Relaxed structures from a DFT study of an adlayer of CHC on Sc/Si-terminated ScSi(010) (axes c < a < b)

They can include metastable forms and reference structures, such as a clean host or a free molecule. Learned potentials proposed many of the starting structures, and made any amorphous part.

A slab (C2HSc32Si32), relaxed in rev-vdW-DF2 with the first 32 atoms held:
67
Lattice="10.8048 0 0 -0.896 10.7675 0 0 0 27.5" pbc="T T F"
Sc 0.619 0.673 6
Sc 6.022 0.673 6
Sc 3.096 3.365 6
Sc 8.499 3.365 6
Sc 0.171 6.057 6
Sc 5.574 6.057 6
Sc 2.648 8.749 6
Sc 8.051 8.749 6
Si 3.321 0.673 6.562
Si 8.723 0.673 6.562
Si 0.395 3.365 6.562
Si 5.798 3.365 6.562
Si 2.873 6.057 6.562
Si 8.275 6.057 6.562
Si -0.053 8.749 6.562
Si 5.35 8.749 6.562
Si 4.559 2.019 8.182
Si 9.961 2.019 8.182
Si 1.634 4.711 8.182
Si 7.036 4.711 8.182
Si 4.111 7.403 8.182
Si 9.514 7.403 8.182
Si 1.186 10.095 8.182
Si 6.588 10.095 8.182
Sc 1.858 2.019 8.744
Sc 7.26 2.019 8.744
Sc 4.335 4.711 8.744
Sc 9.738 4.711 8.744
Sc 1.41 7.403 8.744
Sc 6.812 7.403 8.744
Sc 3.887 10.095 8.744
Sc 9.289 10.095 8.744
Sc 4.582 2.005 10.915
Sc 9.923 2.011 10.944
Sc 1.604 4.734 10.897
Sc 6.583 10.094 10.949
Sc 7.06 4.694 10.967
Sc 4.106 7.439 10.952
Sc 9.526 7.388 10.954
Sc 1.191 10.059 10.956
Si 1.789 1.952 11.415
Si 4.386 4.783 11.4
Si 7.255 2.024 11.54
Si 9.739 4.691 11.539
Si 6.815 7.394 11.507
Si 3.877 10.103 11.547
Si 9.289 10.084 11.494
Si 1.426 7.395 11.553
Si 3.073 3.388 12.687
Si 0.626 0.67 13.165
Si 6.035 0.666 13.15
Si 8.493 3.356 13.218
Si 0.175 6.044 13.18
Si 5.577 6.052 13.156
Si 8.056 8.74 13.17
Si 2.651 8.754 13.222
Sc 8.738 0.657 13.594
Sc 0.541 3.369 13.642
Sc 8.269 6.049 13.606
Sc 5.36 8.736 13.599
Sc -0.058 8.755 13.607
Sc 5.549 3.326 13.721
Sc 2.889 5.837 13.692
Sc 3.348 0.915 13.753
C 3.147 3.694 14.584
C 3.719 2.607 15.251
H 3.871 2.671 16.345

A slab (C2HSc32Si32), relaxed in rev-vdW-DF2 with the first 32 atoms held:
67
Lattice="10.8048 0 0 -0.896 10.7675 0 0 0 27.5" pbc="T T F"
Sc 0.619 0.673 6
Sc 6.022 0.673 6
Sc 3.096 3.365 6
Sc 8.499 3.365 6
Sc 0.171 6.057 6
Sc 5.574 6.057 6
Sc 2.648 8.749 6
Sc 8.051 8.749 6
Si 3.321 0.673 6.562
Si 8.723 0.673 6.562
Si 0.395 3.365 6.562
Si 5.798 3.365 6.562
Si 2.873 6.057 6.562
Si 8.275 6.057 6.562
Si -0.053 8.749 6.562
Si 5.35 8.749 6.562
Si 4.559 2.019 8.182
Si 9.961 2.019 8.182
Si 1.634 4.711 8.182
Si 7.036 4.711 8.182
Si 4.111 7.403 8.182
Si 9.514 7.403 8.182
Si 1.186 10.095 8.182
Si 6.588 10.095 8.182
Sc 1.858 2.019 8.744
Sc 7.26 2.019 8.744
Sc 4.335 4.711 8.744
Sc 9.738 4.711 8.744
Sc 1.41 7.403 8.744
Sc 6.812 7.403 8.744
Sc 3.887 10.095 8.744
Sc 9.289 10.095 8.744
Sc 4.559 2.019 10.94
Sc 9.961 2.019 10.938
Sc 7.048 4.699 10.923
Sc 4.109 7.402 10.944
Sc 9.513 7.403 10.94
Sc 1.173 10.106 10.923
Sc 1.643 4.721 10.953
Sc 6.577 10.083 10.953
Si 1.859 2.034 11.501
Si 7.258 2.003 11.501
Si 4.339 4.71 11.495
Si 9.752 4.714 11.501
Si 1.407 7.407 11.495
Si 6.812 7.397 11.499
Si 3.881 10.095 11.499
Si 9.273 10.091 11.501
Si 5.617 6.015 13.08
Si 2.602 8.79 13.078
Si 6.013 0.646 13.17
Si 0.608 0.682 13.155
Si 3.103 3.395 13.17
Si 8.509 3.355 13.155
Si 0.199 6.067 13.17
Si 8.024 8.738 13.17
Sc 3.305 0.685 13.573
Sc 8.713 0.663 13.588
Sc 0.404 3.375 13.587
Sc 5.811 3.351 13.573
Sc 8.288 6.043 13.574
Sc -0.068 8.762 13.573
Sc 2.952 6.146 13.735
Sc 5.257 8.649 13.736
C 4.198 7.511 15.446
C 3.51 6.771 16.172
H 2.989 6.215 16.931

A slab (C2HSc32Si32), relaxed in rev-vdW-DF2 with the first 32 atoms held:
67
Lattice="10.8048 0 0 -0.896 10.7675 0 0 0 27.5" pbc="T T F"
Sc 0.619 0.673 6
Sc 6.022 0.673 6
Sc 3.096 3.365 6
Sc 8.499 3.365 6
Sc 0.171 6.057 6
Sc 5.574 6.057 6
Sc 2.648 8.749 6
Sc 8.051 8.749 6
Si 3.321 0.673 6.562
Si 8.723 0.673 6.562
Si 0.395 3.365 6.562
Si 5.798 3.365 6.562
Si 2.873 6.057 6.562
Si 8.275 6.057 6.562
Si -0.053 8.749 6.562
Si 5.35 8.749 6.562
Si 4.559 2.019 8.182
Si 9.961 2.019 8.182
Si 1.634 4.711 8.182
Si 7.036 4.711 8.182
Si 4.111 7.403 8.182
Si 9.514 7.403 8.182
Si 1.186 10.095 8.182
Si 6.588 10.095 8.182
Sc 1.858 2.019 8.744
Sc 7.26 2.019 8.744
Sc 4.335 4.711 8.744
Sc 9.738 4.711 8.744
Sc 1.41 7.403 8.744
Sc 6.812 7.403 8.744
Sc 3.887 10.095 8.744
Sc 9.289 10.095 8.744
Sc 1.629 4.71 10.949
Sc 4.073 7.395 10.944
Sc 9.537 7.389 10.915
Sc 6.558 10.118 10.897
Sc 4.571 2.005 10.954
Sc 9.956 2.055 10.952
Sc 7.042 4.676 10.956
Sc 1.209 10.078 10.967
Si 6.744 7.335 11.415
Si 9.34 10.167 11.4
Si 1.861 2.011 11.507
Si 4.335 4.701 11.494
Si 9.727 4.719 11.547
Si 1.406 7.408 11.539
Si 3.889 10.076 11.538
Si 7.276 2.011 11.553
Si 8.026 8.772 12.687
Si 0.185 6.05 13.149
Si 0.622 0.668 13.155
Si 6.025 0.661 13.179
Si 3.102 3.357 13.17
Si 8.502 3.37 13.222
Si 5.582 6.055 13.165
Si 2.642 8.74 13.218
Sc 3.314 0.666 13.606
Sc 0.406 3.352 13.599
Sc 5.792 3.372 13.608
Sc 2.888 6.041 13.594
Sc 5.493 8.752 13.64
Sc 8.739 0.453 13.693
Sc -0.3 8.71 13.72
Sc 8.304 6.302 13.754
C 8.104 9.077 14.583
C 8.683 7.993 15.251
H 8.838 8.057 16.343

A slab (C2HSc32Si32), relaxed in rev-vdW-DF2 with the first 32 atoms held:
67
Lattice="10.8048 0 0 -0.896 10.7675 0 0 0 27.5" pbc="T T F"
Sc 0.619 0.673 6
Sc 6.022 0.673 6
Sc 3.096 3.365 6
Sc 8.499 3.365 6
Sc 0.171 6.057 6
Sc 5.574 6.057 6
Sc 2.648 8.749 6
Sc 8.051 8.749 6
Si 3.321 0.673 6.562
Si 8.723 0.673 6.562
Si 0.395 3.365 6.562
Si 5.798 3.365 6.562
Si 2.873 6.057 6.562
Si 8.275 6.057 6.562
Si -0.053 8.749 6.562
Si 5.35 8.749 6.562
Si 4.559 2.019 8.182
Si 9.961 2.019 8.182
Si 1.634 4.711 8.182
Si 7.036 4.711 8.182
Si 4.111 7.403 8.182
Si 9.514 7.403 8.182
Si 1.186 10.095 8.182
Si 6.588 10.095 8.182
Sc 1.858 2.019 8.744
Sc 7.26 2.019 8.744
Sc 4.335 4.711 8.744
Sc 9.738 4.711 8.744
Sc 1.41 7.403 8.744
Sc 6.812 7.403 8.744
Sc 3.887 10.095 8.744
Sc 9.289 10.095 8.744
Sc 4.559 2.016 10.939
Sc 9.955 2.021 10.946
Sc 1.656 4.712 10.936
Sc 7.038 4.711 10.938
Sc 4.111 7.381 10.936
Sc 9.513 7.424 10.935
Sc 1.164 10.093 10.935
Sc 6.586 10.101 10.947
Si 1.856 2.018 11.51
Si 7.257 2.021 11.513
Si 4.351 4.696 11.53
Si 9.747 4.724 11.457
Si 1.41 7.402 11.483
Si 6.812 7.404 11.51
Si 3.875 10.084 11.457
Si 9.273 10.109 11.533
Si 5.969 0.625 13.082
Si 8.542 3.421 13.081
Si 0.174 6.058 13.141
Si 2.647 8.745 13.141
Si 0.6 0.678 13.174
Si 3.118 3.356 13.174
Si 5.584 6.035 13.173
Si 8.044 8.767 13.174
Sc 3.317 0.657 13.575
Sc 0.397 3.378 13.578
Sc 2.864 6.064 13.576
Sc 8.29 6.061 13.575
Sc -0.043 8.739 13.574
Sc 5.336 8.745 13.578
Sc 8.623 0.764 13.78
Sc 5.909 3.261 13.761
C 7.118 2.144 15.291
C 7.94 1.387 15.911
H 8.282 1.069 16.89

A slab (C4H2Sc32Si32), relaxed in rev-vdW-DF2 with the first 32 atoms held:
70
Lattice="10.8048 0 0 -0.896 10.7675 0 0 0 27.5" pbc="T T F"
Sc 0.619 0.673 6
Sc 6.022 0.673 6
Sc 3.096 3.365 6
Sc 8.499 3.365 6
Sc 0.171 6.057 6
Sc 5.574 6.057 6
Sc 2.648 8.749 6
Sc 8.051 8.749 6
Si 3.321 0.673 6.562
Si 8.723 0.673 6.562
Si 0.395 3.365 6.562
Si 5.798 3.365 6.562
Si 2.873 6.057 6.562
Si 8.275 6.057 6.562
Si -0.053 8.749 6.562
Si 5.35 8.749 6.562
Si 4.559 2.019 8.182
Si 9.961 2.019 8.182
Si 1.634 4.711 8.182
Si 7.036 4.711 8.182
Si 4.111 7.403 8.182
Si 9.514 7.403 8.182
Si 1.186 10.095 8.182
Si 6.588 10.095 8.182
Sc 1.858 2.019 8.744
Sc 7.26 2.019 8.744
Sc 4.335 4.711 8.744
Sc 9.738 4.711 8.744
Sc 1.41 7.403 8.744
Sc 6.812 7.403 8.744
Sc 3.887 10.095 8.744
Sc 9.289 10.095 8.744
Sc 4.523 2.046 10.916
Sc 1.667 4.676 10.936
Sc 9.477 7.43 10.916
Sc 6.621 10.06 10.935
Sc 9.997 1.979 10.991
Sc 6.995 4.743 10.952
Sc 4.146 7.362 10.991
Sc 1.145 10.127 10.951
Si 7.32 2.089 11.406
Si 9.667 4.637 11.406
Si 1.47 7.473 11.406
Si 3.817 10.021 11.407
Si 1.849 2.001 11.59
Si 4.349 4.715 11.591
Si 6.803 7.384 11.59
Si 9.303 10.099 11.59
Si 6.001 0.686 12.675
Si 0.15 6.069 12.675
Si 3.107 3.35 13.155
Si 8.489 3.369 13.159
Si 8.061 8.734 13.155
Si 2.639 8.754 13.16
Si 0.616 0.67 13.283
Si 5.57 6.054 13.283
Sc 3.519 0.681 13.689
Sc 5.802 3.153 13.693
Sc 8.474 6.065 13.689
Sc -0.049 8.538 13.692
Sc 8.45 0.634 13.775
Sc 0.407 3.637 13.78
Sc 2.599 6.018 13.776
Sc 5.362 9.021 13.781
C 5.907 0.801 14.561
C 0.05 6.179 14.561
C 0.928 5.347 15.262
C 5.881 10.728 15.261
H 0.97 5.324 16.363
H 5.929 10.712 16.362

A slab (C4H2Sc32Si32), relaxed in rev-vdW-DF2 with the first 32 atoms held:
70
Lattice="10.8048 0 0 -0.896 10.7675 0 0 0 27.5" pbc="T T F"
Sc 0.619 0.673 6
Sc 6.022 0.673 6
Sc 3.096 3.365 6
Sc 8.499 3.365 6
Sc 0.171 6.057 6
Sc 5.574 6.057 6
Sc 2.648 8.749 6
Sc 8.051 8.749 6
Si 3.321 0.673 6.562
Si 8.723 0.673 6.562
Si 0.395 3.365 6.562
Si 5.798 3.365 6.562
Si 2.873 6.057 6.562
Si 8.275 6.057 6.562
Si -0.053 8.749 6.562
Si 5.35 8.749 6.562
Si 4.559 2.019 8.182
Si 9.961 2.019 8.182
Si 1.634 4.711 8.182
Si 7.036 4.711 8.182
Si 4.111 7.403 8.182
Si 9.514 7.403 8.182
Si 1.186 10.095 8.182
Si 6.588 10.095 8.182
Sc 1.858 2.019 8.744
Sc 7.26 2.019 8.744
Sc 4.335 4.711 8.744
Sc 9.738 4.711 8.744
Sc 1.41 7.403 8.744
Sc 6.812 7.403 8.744
Sc 3.887 10.095 8.744
Sc 9.289 10.095 8.744
Sc 4.585 1.999 10.931
Sc 1.589 4.75 10.919
Sc 9.558 7.364 10.919
Sc 6.562 10.115 10.931
Sc 9.91 2.042 10.967
Sc 7.062 4.66 10.976
Sc 4.085 7.454 10.976
Sc 1.237 10.072 10.967
Si 1.783 1.959 11.409
Si 4.389 4.793 11.405
Si 6.759 7.321 11.405
Si 9.364 10.155 11.409
Si 7.267 2.023 11.586
Si 9.72 4.695 11.595
Si 1.427 7.419 11.594
Si 3.88 10.09 11.586
Si 3.069 3.392 12.68
Si 8.078 8.722 12.68
Si 6.021 0.673 13.128
Si 0.619 0.673 13.165
Si 0.171 6.057 13.195
Si 5.574 6.057 13.151
Si 8.492 3.352 13.281
Si 2.655 8.762 13.281
Sc 0.572 3.373 13.688
Sc 2.884 5.853 13.705
Sc 8.262 6.261 13.706
Sc -0.23 8.741 13.688
Sc 8.706 0.387 13.782
Sc 3.337 0.959 13.782
Sc 5.53 3.333 13.76
Sc 5.617 8.782 13.76
C 3.041 3.563 14.566
C 8.106 8.553 14.566
C 3.825 2.639 15.263
C 7.32 9.475 15.264
H 3.929 2.672 16.36
H 7.216 9.443 16.361

A slab (C4H2Sc32Si32), relaxed in rev-vdW-DF2 with the first 32 atoms held:
70
Lattice="10.8048 0 0 -0.896 10.7675 0 0 0 27.5" pbc="T T F"
Sc 0.619 0.673 6
Sc 6.022 0.673 6
Sc 3.096 3.365 6
Sc 8.499 3.365 6
Sc 0.171 6.057 6
Sc 5.574 6.057 6
Sc 2.648 8.749 6
Sc 8.051 8.749 6
Si 3.321 0.673 6.562
Si 8.723 0.673 6.562
Si 0.395 3.365 6.562
Si 5.798 3.365 6.562
Si 2.873 6.057 6.562
Si 8.275 6.057 6.562
Si -0.053 8.749 6.562
Si 5.35 8.749 6.562
Si 4.559 2.019 8.182
Si 9.961 2.019 8.182
Si 1.634 4.711 8.182
Si 7.036 4.711 8.182
Si 4.111 7.403 8.182
Si 9.514 7.403 8.182
Si 1.186 10.095 8.182
Si 6.588 10.095 8.182
Sc 1.858 2.019 8.744
Sc 7.26 2.019 8.744
Sc 4.335 4.711 8.744
Sc 9.738 4.711 8.744
Sc 1.41 7.403 8.744
Sc 6.812 7.403 8.744
Sc 3.887 10.095 8.744
Sc 9.289 10.095 8.744
Sc 4.595 1.988 10.934
Sc 9.923 2.054 10.947
Sc 1.601 4.741 10.915
Sc 9.547 7.37 10.935
Sc 6.555 10.124 10.915
Sc 7.075 4.674 10.995
Sc 4.071 7.439 10.958
Sc 1.225 10.058 10.985
Si 1.792 1.951 11.409
Si 4.398 4.785 11.405
Si 6.744 7.333 11.405
Si 9.351 10.166 11.409
Si 7.276 2.026 11.585
Si 9.731 4.695 11.585
Si 1.424 7.41 11.598
Si 3.881 10.08 11.598
Si 3.08 3.382 12.679
Si 8.032 8.763 12.678
Si 0.612 0.68 13.166
Si 6.038 0.663 13.158
Si 0.183 6.04 13.158
Si 5.571 6.06 13.151
Si 8.501 3.362 13.28
Si 2.645 8.752 13.285
Sc 8.728 0.484 13.682
Sc 0.583 3.375 13.681
Sc 2.886 5.839 13.701
Sc 5.567 8.753 13.701
Sc 3.337 0.949 13.787
Sc 5.539 3.33 13.766
Sc 8.288 6.317 13.767
Sc -0.327 8.709 13.786
C 3.05 3.565 14.566
C 7.849 8.781 14.566
C 3.826 2.633 15.263
C 8.841 8.082 15.262
H 3.931 2.666 16.36
H 8.818 7.977 16.36

A slab (C6H3Sc32Si32), relaxed in rev-vdW-DF2 with the first 32 atoms held:
73
Lattice="10.8048 0 0 -0.896 10.7675 0 0 0 27.5" pbc="T T F"
Sc 0.619 0.673 6
Sc 6.022 0.673 6
Sc 3.096 3.365 6
Sc 8.499 3.365 6
Sc 0.171 6.057 6
Sc 5.574 6.057 6
Sc 2.648 8.749 6
Sc 8.051 8.749 6
Si 3.321 0.673 6.562
Si 8.723 0.673 6.562
Si 0.395 3.365 6.562
Si 5.798 3.365 6.562
Si 2.873 6.057 6.562
Si 8.275 6.057 6.562
Si -0.053 8.749 6.562
Si 5.35 8.749 6.562
Si 4.559 2.019 8.182
Si 9.961 2.019 8.182
Si 1.634 4.711 8.182
Si 7.036 4.711 8.182
Si 4.111 7.403 8.182
Si 9.514 7.403 8.182
Si 1.186 10.095 8.182
Si 6.588 10.095 8.182
Sc 1.858 2.019 8.744
Sc 7.26 2.019 8.744
Sc 4.335 4.711 8.744
Sc 9.738 4.711 8.744
Sc 1.41 7.403 8.744
Sc 6.812 7.403 8.744
Sc 3.887 10.095 8.744
Sc 9.289 10.095 8.744
Sc 9.922 2.036 10.925
Sc 7.064 4.68 10.937
Sc 4.09 7.438 10.926
Sc 1.216 10.071 10.938
Sc 6.553 10.125 10.949
Sc 4.583 1.996 10.968
Sc 1.595 4.747 10.967
Sc 9.562 7.356 10.971
Si 1.899 2.08 11.419
Si 4.276 4.661 11.417
Si 6.878 7.463 11.405
Si 9.233 10.023 11.411
Si 7.245 2.008 11.56
Si 9.75 4.702 11.621
Si 1.417 7.391 11.62
Si 3.894 10.108 11.553
Si 0.572 0.688 12.728
Si 5.556 6.099 12.721
Si 3.091 3.371 13.139
Si 8.101 8.703 13.089
Si 5.968 0.717 13.178
Si 8.504 3.307 13.172
Si 2.706 8.749 13.172
Si 0.178 6.051 13.295
Sc 3.088 0.645 13.743
Sc 0.416 3.126 13.739
Sc 5.806 3.6 13.749
Sc 3.109 6.061 13.732
Sc 8.748 0.563 13.821
Sc 8.026 5.983 13.795
Sc 5.446 8.697 13.806
Sc -0.002 8.995 13.797
C 0.703 0.98 14.631
C 5.304 5.977 14.621
C 6.371 5.368 15.273
C 0.461 10.703 15.272
C 6.763 10.132 15.467
C 6.096 9.364 16.182
H 6.373 5.232 16.368
H 0.602 10.715 16.367
H 5.607 8.753 16.92

A slab (C6H3Sc32Si32), relaxed in rev-vdW-DF2 with the first 32 atoms held:
73
Lattice="10.8048 0 0 -0.896 10.7675 0 0 0 27.5" pbc="T T F"
Sc 0.619 0.673 6
Sc 6.022 0.673 6
Sc 3.096 3.365 6
Sc 8.499 3.365 6
Sc 0.171 6.057 6
Sc 5.574 6.057 6
Sc 2.648 8.749 6
Sc 8.051 8.749 6
Si 3.321 0.673 6.562
Si 8.723 0.673 6.562
Si 0.395 3.365 6.562
Si 5.798 3.365 6.562
Si 2.873 6.057 6.562
Si 8.275 6.057 6.562
Si -0.053 8.749 6.562
Si 5.35 8.749 6.562
Si 4.559 2.019 8.182
Si 9.961 2.019 8.182
Si 1.634 4.711 8.182
Si 7.036 4.711 8.182
Si 4.111 7.403 8.182
Si 9.514 7.403 8.182
Si 1.186 10.095 8.182
Si 6.588 10.095 8.182
Sc 1.858 2.019 8.744
Sc 7.26 2.019 8.744
Sc 4.335 4.711 8.744
Sc 9.738 4.711 8.744
Sc 1.41 7.403 8.744
Sc 6.812 7.403 8.744
Sc 3.887 10.095 8.744
Sc 9.289 10.095 8.744
Sc 4.516 2.072 10.938
Sc 9.461 7.418 10.918
Sc 1.141 10.135 10.923
Sc 9.986 1.95 10.992
Sc 1.677 4.661 10.95
Sc 6.975 4.741 10.98
Sc 4.173 7.359 10.965
Sc 6.64 10.058 10.957
Si 1.402 7.426 11.348
Si 3.871 10.1 11.325
Si 7.303 2.078 11.408
Si 9.663 4.639 11.454
Si 1.849 2.005 11.63
Si 6.813 7.386 11.63
Si 9.305 10.073 11.609
Si 4.335 4.722 11.662
Si 5.993 0.689 12.731
Si 0.191 6.066 12.721
Si 2.69 8.753 12.756
Si 8.473 3.345 13.158
Si 8.09 8.713 13.205
Si 0.615 0.635 13.267
Si 3.082 3.357 13.255
Si 5.573 6.073 13.31
Sc 3.435 0.487 13.763
Sc 8.47 0.607 13.777
Sc 5.807 3.124 13.755
Sc 0.346 3.521 13.777
Sc 8.533 6.044 13.761
Sc 0.174 8.543 13.827
Sc 2.631 6.214 13.907
Sc 5.242 8.988 13.867
C 6.085 0.979 14.638
C 0.065 6.429 14.63
C 2.545 9.162 14.656
C 0.201 5.206 15.277
C 5.84 10.719 15.3
C 2.573 7.98 15.361
H 0.168 5.222 16.384
H 5.929 10.717 16.4
H 2.442 8.026 16.459

A slab (C6H3Sc32Si32), relaxed in rev-vdW-DF2 with the first 32 atoms held:
73
Lattice="10.8048 0 0 -0.896 10.7675 0 0 0 27.5" pbc="T T F"
Sc 0.619 0.673 6
Sc 6.022 0.673 6
Sc 3.096 3.365 6
Sc 8.499 3.365 6
Sc 0.171 6.057 6
Sc 5.574 6.057 6
Sc 2.648 8.749 6
Sc 8.051 8.749 6
Si 3.321 0.673 6.562
Si 8.723 0.673 6.562
Si 0.395 3.365 6.562
Si 5.798 3.365 6.562
Si 2.873 6.057 6.562
Si 8.275 6.057 6.562
Si -0.053 8.749 6.562
Si 5.35 8.749 6.562
Si 4.559 2.019 8.182
Si 9.961 2.019 8.182
Si 1.634 4.711 8.182
Si 7.036 4.711 8.182
Si 4.111 7.403 8.182
Si 9.514 7.403 8.182
Si 1.186 10.095 8.182
Si 6.588 10.095 8.182
Sc 1.858 2.019 8.744
Sc 7.26 2.019 8.744
Sc 4.335 4.711 8.744
Sc 9.738 4.711 8.744
Sc 1.41 7.403 8.744
Sc 6.812 7.403 8.744
Sc 3.887 10.095 8.744
Sc 9.289 10.095 8.744
Sc 9.994 1.939 10.89
Sc 4.506 2.072 10.94
Sc 1.667 4.678 10.945
Sc 7.014 4.75 10.935
Sc 4.164 7.386 10.927
Sc 1.127 10.123 10.896
Sc 6.629 10.027 10.972
Sc 9.483 7.389 11.128
Si 7.198 1.929 11.428
Si 9.838 4.678 11.354
Si 1.411 7.325 11.429
Si 3.935 10.189 11.364
Si 1.847 2.012 11.574
Si 4.328 4.712 11.581
Si 6.8 7.429 11.685
Si 9.238 10.074 11.678
Si 8.535 3.35 12.659
Si 2.666 8.805 12.658
Si 5.998 0.66 13.098
Si 0.59 0.677 13.199
Si 3.075 3.359 13.215
Si 5.544 6.056 13.209
Si 0.266 5.946 13.273
C 9.707 7.162 13.39
Si 7.77 8.983 13.535
Sc 3.343 0.5 13.673
Sc 0.2 3.318 13.724
Sc 5.905 3.324 13.699
Sc 8.616 0.989 13.804
Sc 2.885 6.175 13.752
Sc 0.302 8.771 13.837
Sc 4.978 8.768 13.836
Sc 8.21 5.625 13.901
C 8.956 7.847 14.407
C 8.948 3.311 14.571
C 2.646 9.261 14.558
C 7.652 3.334 15.145
C 2.789 7.975 15.133
H 9.112 7.776 15.505
H 2.749 7.938 16.243
H 7.618 3.274 16.253

A slab (C6H3Sc32Si32), relaxed in rev-vdW-DF2 with the first 32 atoms held:
73
Lattice="10.8048 0 0 -0.896 10.7675 0 0 0 27.5" pbc="T T F"
Sc 0.619 0.673 6
Sc 6.022 0.673 6
Sc 3.096 3.365 6
Sc 8.499 3.365 6
Sc 0.171 6.057 6
Sc 5.574 6.057 6
Sc 2.648 8.749 6
Sc 8.051 8.749 6
Si 3.321 0.673 6.562
Si 8.723 0.673 6.562
Si 0.395 3.365 6.562
Si 5.798 3.365 6.562
Si 2.873 6.057 6.562
Si 8.275 6.057 6.562
Si -0.053 8.749 6.562
Si 5.35 8.749 6.562
Si 4.559 2.019 8.182
Si 9.961 2.019 8.182
Si 1.634 4.711 8.182
Si 7.036 4.711 8.182
Si 4.111 7.403 8.182
Si 9.514 7.403 8.182
Si 1.186 10.095 8.182
Si 6.588 10.095 8.182
Sc 1.858 2.019 8.744
Sc 7.26 2.019 8.744
Sc 4.335 4.711 8.744
Sc 9.738 4.711 8.744
Sc 1.41 7.403 8.744
Sc 6.812 7.403 8.744
Sc 3.887 10.095 8.744
Sc 9.289 10.095 8.744
Sc 4.522 2.054 10.938
Sc 1.681 4.694 10.942
Sc 6.992 4.738 10.936
Sc 9.481 7.447 10.936
Sc 10.012 1.971 10.965
Sc 4.147 7.375 10.991
Sc 6.615 10.049 10.963
Sc 1.137 10.135 10.982
Si 7.276 2.026 11.345
Si 9.726 4.706 11.339
Si 1.46 7.469 11.422
Si 3.827 10.046 11.432
Si 1.858 2.013 11.628
Si 4.341 4.717 11.579
Si 6.81 7.388 11.599
Si 9.29 10.098 11.653
Si 0.129 6.074 12.741
Si 5.998 0.711 12.755
Si 8.541 3.325 12.79
Si 3.136 3.359 13.187
Si 5.543 6.071 13.225
Si 2.647 8.745 13.153
Si 8.056 8.703 13.214
Si 0.608 0.688 13.304
Sc 3.541 0.672 13.747
Sc 5.983 3.325 13.764
Sc 0.357 3.595 13.817
Sc 8.32 5.815 13.845
Sc 2.624 6.009 13.767
Sc -0.03 8.498 13.765
Sc 5.371 9.004 13.789
Sc 8.453 0.816 13.923
C 0.25 6.35 14.648
C 5.665 0.551 14.662
C 8.301 3.026 14.694
C 6.742 0.009 15.331
C 7.78 4.139 15.321
C 0.912 5.31 15.282
H 7.554 4.098 16.402
H 1.018 5.287 16.38
H 5.858 10.698 16.43

A slab (C10H5Sc32Si32), relaxed in rev-vdW-DF2 with the first 32 atoms held:
79
Lattice="10.8048 0 0 -0.896 10.7675 0 0 0 27.5" pbc="T T F"
Sc 0.619 0.673 6
Sc 6.022 0.673 6
Sc 3.096 3.365 6
Sc 8.499 3.365 6
Sc 0.171 6.057 6
Sc 5.574 6.057 6
Sc 2.648 8.749 6
Sc 8.051 8.749 6
Si 3.321 0.673 6.562
Si 8.723 0.673 6.562
Si 0.395 3.365 6.562
Si 5.798 3.365 6.562
Si 2.873 6.057 6.562
Si 8.275 6.057 6.562
Si -0.053 8.749 6.562
Si 5.35 8.749 6.562
Si 4.559 2.019 8.182
Si 9.961 2.019 8.182
Si 1.634 4.711 8.182
Si 7.036 4.711 8.182
Si 4.111 7.403 8.182
Si 9.514 7.403 8.182
Si 1.186 10.095 8.182
Si 6.588 10.095 8.182
Sc 1.858 2.019 8.744
Sc 7.26 2.019 8.744
Sc 4.335 4.711 8.744
Sc 9.738 4.711 8.744
Sc 1.41 7.403 8.744
Sc 6.812 7.403 8.744
Sc 3.887 10.095 8.744
Sc 9.289 10.095 8.744
Sc 4.576 2.037 10.931
Sc 1.636 4.712 10.922
Sc 9.5 7.388 10.936
Sc 6.59 10.097 10.922
Sc 9.976 2.011 10.952
Sc 7.039 4.714 10.984
Sc 4.102 7.417 10.952
Sc 1.188 10.097 10.966
Si 1.858 2.008 11.512
Si 7.29 2.035 11.49
Si 4.349 4.742 11.49
Si 9.731 4.686 11.496
Si 1.413 7.418 11.511
Si 6.788 7.394 11.496
Si 3.876 10.094 11.512
Si 9.305 10.099 11.512
Si 6.029 0.708 13.005
Si 3.131 3.375 13.005
Si 0.14 6.051 13.017
Si 8.047 8.717 13.017
Si 8.542 3.327 13.128
Si 5.532 6.097 13.128
Si 0.631 0.667 13.197
Si 2.642 8.76 13.197
Sc 8.66 0.577 13.759
Sc 3.408 0.768 13.769
Sc 0.501 3.449 13.76
Sc 2.782 5.987 13.759
Sc -0.123 8.673 13.755
Sc 5.424 8.862 13.76
Sc 5.809 3.377 13.928
Sc 8.279 6.061 13.949
C 1.581 4.607 15.424
C 9.474 7.361 15.44
C 6.488 10.035 15.424
C 4.626 2.092 15.459
C 6.937 4.603 15.503
C 8.024 0.018 16.178
C 3.937 1.344 16.173
C 2.275 5.307 16.179
C -0.64 8.112 16.151
C 7.567 5.289 16.325
H 8.483 0.627 16.937
H 3.421 0.783 16.932
H 2.842 5.816 16.938
H -0.124 8.676 16.908
H 8.044 5.807 17.136
